Relaxed point defects in SrLa2Al3O9 (P-3m1)

Each is one defect in a periodic cell, named by the atoms that it adds and removes. Nearby atoms may have rearranged, and its site needn't be the most stable one. Unless it was free, the lattice is the bulk crystal's, which may come from another functional.

One O vacancy (Al18La12O53Sr6), relaxed in r2SCAN:
89
Lattice="-8.0441 -4.6443 0 8.0441 -4.6443 0 0 0 13.1228" pbc="T T T"
O 1.39 -7.095 0.041
O -1.341 -6.966 0
Sr -2.594 -4.644 0
O 0.064 -4.644 0
Sr 2.681 -4.644 0
O 5.299 -4.644 0
Sr 7.957 -4.644 0
O -4.072 -2.45 0.041
O -1.341 -2.322 0
Al 0.014 -6.209 1.094
Al -2.696 -1.565 1.094
Al 2.681 -1.704 1.197
O -6.644 -5.341 2.088
O -4.081 -5.341 2.088
O -0.03 -7.707 2.24
O -1.331 -5.409 2.197
O 1.329 -5.442 2.218
O 4.034 -5.442 2.218
O 6.694 -5.409 2.197
O -2.651 -3.063 2.24
La -0.044 -3.126 2.187
O 2.681 -3.12 2.248
La 5.406 -3.126 2.187
La 2.681 -7.684 2.255
Al 2.681 -4.661 3.303
Al -8.032 -4.641 3.264
Al -2.694 -4.641 3.264
O -2.714 -6.229 4.294
O -6.686 -3.885 4.349
O -4.04 -3.885 4.349
O 0.033 -1.584 4.294
La -0.015 -6.191 4.416
O 2.681 -6.233 4.353
O -1.325 -3.88 4.354
O 1.325 -3.888 4.362
O 4.038 -3.888 4.362
O 6.688 -3.88 4.354
La 2.681 -1.557 4.444
La -2.667 -1.546 4.416
Al -5.363 -3.106 5.481
Al 0.005 -3.104 5.47
Al 5.358 -3.104 5.47
O -4.023 -6.956 6.551
O -1.341 -6.966 6.561
O 1.341 -6.977 6.572
O -5.363 -4.644 6.561
Sr -2.674 -4.644 6.561
O 0 -4.644 6.561
Sr 2.681 -4.644 6.561
O 5.363 -4.644 6.561
Sr 8.037 -4.644 6.561
O -4.023 -2.333 6.572
O -1.341 -2.322 6.561
O 1.341 -2.311 6.551
Al -5.363 -6.182 7.642
Al 0.005 -6.185 7.652
Al 5.358 -6.185 7.652
La -2.667 -7.742 8.707
La 2.681 -7.732 8.679
La -0.015 -3.098 8.707
O 0.033 -7.704 8.828
O -6.686 -5.404 8.774
O -4.04 -5.404 8.774
O -1.325 -5.408 8.768
O 1.325 -5.4 8.761
O 4.038 -5.4 8.761
O 6.688 -5.408 8.768
O -2.714 -3.06 8.828
O 2.681 -3.055 8.77
Al 2.681 -4.628 9.82
Al -8.032 -4.647 9.859
Al -2.694 -4.647 9.859
O -2.651 -6.226 10.883
La -0.044 -6.162 10.936
O 2.681 -6.168 10.875
La 5.406 -6.162 10.936
O -1.331 -3.879 10.926
O 6.694 -3.879 10.926
O 1.329 -3.847 10.905
O 4.034 -3.847 10.905
O -0.03 -1.582 10.883
La 2.681 -1.604 10.868
O -6.644 -3.948 11.035
O -4.081 -3.948 11.035
Al 2.681 -7.584 11.926
Al -2.696 -7.724 12.029
Al 0.014 -3.08 12.029
O -4.072 -6.838 13.082
O 1.39 -2.194 13.082
